Relaxed structures from a DFT study of these cases:
- Mo(CO)6 adsorbed on a full inhibitor layer of ethanethiol (bound by EtSH → C2H5S* + ½ H2; 6.1 per nm²) on bare W(110)
- the reaction Mo(CO)6 → Mo(CO)5* + CO* at a full inhibitor layer of ethanethiol (bound by EtSH → C2H5S* + ½ H2; 6.1 per nm²) on bare W(110)
- the reaction [C2H5S]* + Mo(CO)6 → [C2H5S]Mo(CO)5* + CO at a full inhibitor layer of ethanethiol (bound by EtSH → C2H5S* + ½ H2; 6.1 per nm²) on bare W(110)
- Mo(CO)6 adsorbed on a full inhibitor layer of ethanethiol (bound by EtSH → C2H5S* + ½ H2; 6.1 per nm²), less one molecule per cell, on bare W(110)
- the reaction Mo(CO)6 → Mo(CO)5* + CO* at a full inhibitor layer of ethanethiol (bound by EtSH → C2H5S* + ½ H2; 6.1 per nm²), less one molecule per cell, on bare W(110)
- the reaction [C2H5S]* + Mo(CO)6 → [C2H5S]Mo(CO)5* + CO at a full inhibitor layer of ethanethiol (bound by EtSH → C2H5S* + ½ H2; 6.1 per nm²), less one molecule per cell, on bare W(110)

They can include metastable forms and reference structures, such as a clean host or a free molecule. Learned potentials proposed many of the starting structures, and made any amorphous part.

A slab (C21H40MoO5S8W84), relaxed in r2SCAN+rVV10 with the first 42 atoms held:
159
Lattice="12.9382 0 0 -5.9863 11.47 0 0 0 30" pbc="T T F"
W 3.862 0.273 6
W 11.586 0.819 6
W 6.373 1.365 6
W 1.159 1.912 6
W 8.883 2.458 6
W 3.669 3.004 6
W -1.545 3.55 6
W 6.179 4.096 6
W 0.965 4.643 6
W 8.69 5.189 6
W 3.476 5.735 6
W -1.738 6.281 6
W 5.986 6.827 6
W 0.772 7.374 6
W 8.497 7.92 6
W 3.283 8.466 6
W -1.931 9.012 6
W 5.793 9.558 6
W 0.579 10.104 6
W -4.635 10.651 6
W 3.09 11.197 6
W 0 0 8.235
W 7.724 0.546 8.235
W 2.51 1.092 8.235
W 10.235 1.639 8.235
W 5.021 2.185 8.235
W -0.193 2.731 8.235
W 7.531 3.277 8.235
W 2.317 3.823 8.235
W 10.042 4.37 8.235
W 4.828 4.916 8.235
W -0.386 5.462 8.235
W 7.338 6.008 8.235
W 2.124 6.554 8.235
W -3.09 7.101 8.235
W 4.635 7.647 8.235
W -0.579 8.193 8.235
W 7.145 8.739 8.235
W 1.931 9.285 8.235
W -3.283 9.832 8.235
W 4.441 10.378 8.235
W -0.772 10.924 8.235
W 3.647 3.014 10.444
W 3.871 0.286 10.502
W 11.59 0.814 10.462
W 6.381 1.361 10.476
W 1.155 1.92 10.465
W 8.879 2.449 10.484
W -1.551 3.544 10.454
W 6.161 4.082 10.45
W 0.963 4.634 10.465
W 8.686 5.19 10.47
W 3.469 5.724 10.478
W -1.742 6.285 10.472
W 5.985 6.829 10.467
W 0.764 7.372 10.454
W 8.493 7.926 10.484
W 3.286 8.457 10.453
W -1.93 9.018 10.493
W 5.799 9.569 10.469
W 0.592 10.106 10.457
W -4.621 10.655 10.484
W 3.086 11.194 10.469
W 10.234 1.646 12.648
W 10.066 4.363 12.617
W -0.394 5.45 12.637
W 7.326 5.965 12.594
W 2.119 6.548 12.648
W 4.629 7.671 12.603
W -0.572 8.209 12.634
W -3.287 9.815 12.642
W 7.73 0.507 12.674
W 2.531 1.074 12.689
W 5.079 2.221 12.682
W -0.162 2.713 12.668
W 7.548 3.273 12.705
W 2.33 3.798 12.685
W 4.816 4.925 12.668
W -3.088 7.072 12.732
W 7.144 8.72 12.689
W 1.917 9.274 12.65
W 4.453 10.361 12.658
W -0.78 10.906 12.728
W -5.965 11.463 12.661
C 6.063 1.984 14.365
S 9.29 3.006 14.479
S 3.704 6.343 14.5
S -1.229 6.796 14.514
S 7.978 7.226 14.557
S 5.915 10.504 14.649
S -2.314 11.422 14.632
S 1.198 2.89 14.699
H -3.514 9.223 14.653
S 1.304 10.5 14.656
C -3.073 9.912 15.411
O 6.411 1.76 15.511
H 3.296 8.42 15.546
H -0.123 4.689 15.568
H 3.484 10.551 15.623
H 10.9 0.953 15.692
H 7.63 5.166 15.749
H 6.161 6.123 15.709
H 5.019 8.043 15.675
H 8.637 0.631 15.849
H -0.28 1.004 15.842
C 4.012 7.653 15.841
H -2.223 9.36 15.809
H 9.785 4.872 15.935
C 7.228 6.164 15.922
H 0.65 7.064 15.947
H -0.3 8.556 15.942
C 2.557 11.021 15.944
C 11.78 0.37 15.965
C 0.767 4.198 15.957
H 1.591 4.909 15.958
C -0.359 7.471 16.041
H 10.971 3.562 16.065
C 9.905 3.794 16.064
H -4.565 11.216 16.251
H -4.942 9.497 16.37
C -4.137 10.23 16.433
C 4.045 3.184 16.681
Mo 4.648 1.262 16.878
O 3.684 4.264 16.858
H 8.097 3.39 17.195
H -0.276 2.862 17.315
C 9.177 3.251 17.274
C 0.548 3.579 17.32
H -1.226 5.939 17.297
C 7.545 6.704 17.298
C -1.08 7.02 17.291
C 3.801 7.181 17.26
C 2.136 10.615 17.337
H 9.36 2.182 17.403
H 2.808 6.751 17.404
H -2.056 7.501 17.376
H 1.828 9.567 17.386
H -3.73 10.219 17.443
H 4.973 10.429 17.393
C 5.7 11.241 17.354
H 8.621 6.809 17.45
H 7.081 7.678 17.464
H 4.533 6.436 17.563
C -1.019 10.89 17.632
H 1.433 3.058 17.675
H 6.658 10.853 17.695
H 1.309 11.23 17.685
H 3.895 8.043 17.928
C 3.116 1.101 18.044
H 0.309 4.359 18.049
H 2.964 10.758 18.035
H 11.374 0.537 18.07
H 7.163 6.015 18.057
H 9.522 3.762 18.177
H -0.504 7.299 18.176
O -0.995 9.917 18.257
C 5.64 1.927 18.399
O 2.229 1.014 18.791
O 6.245 2.326 19.303
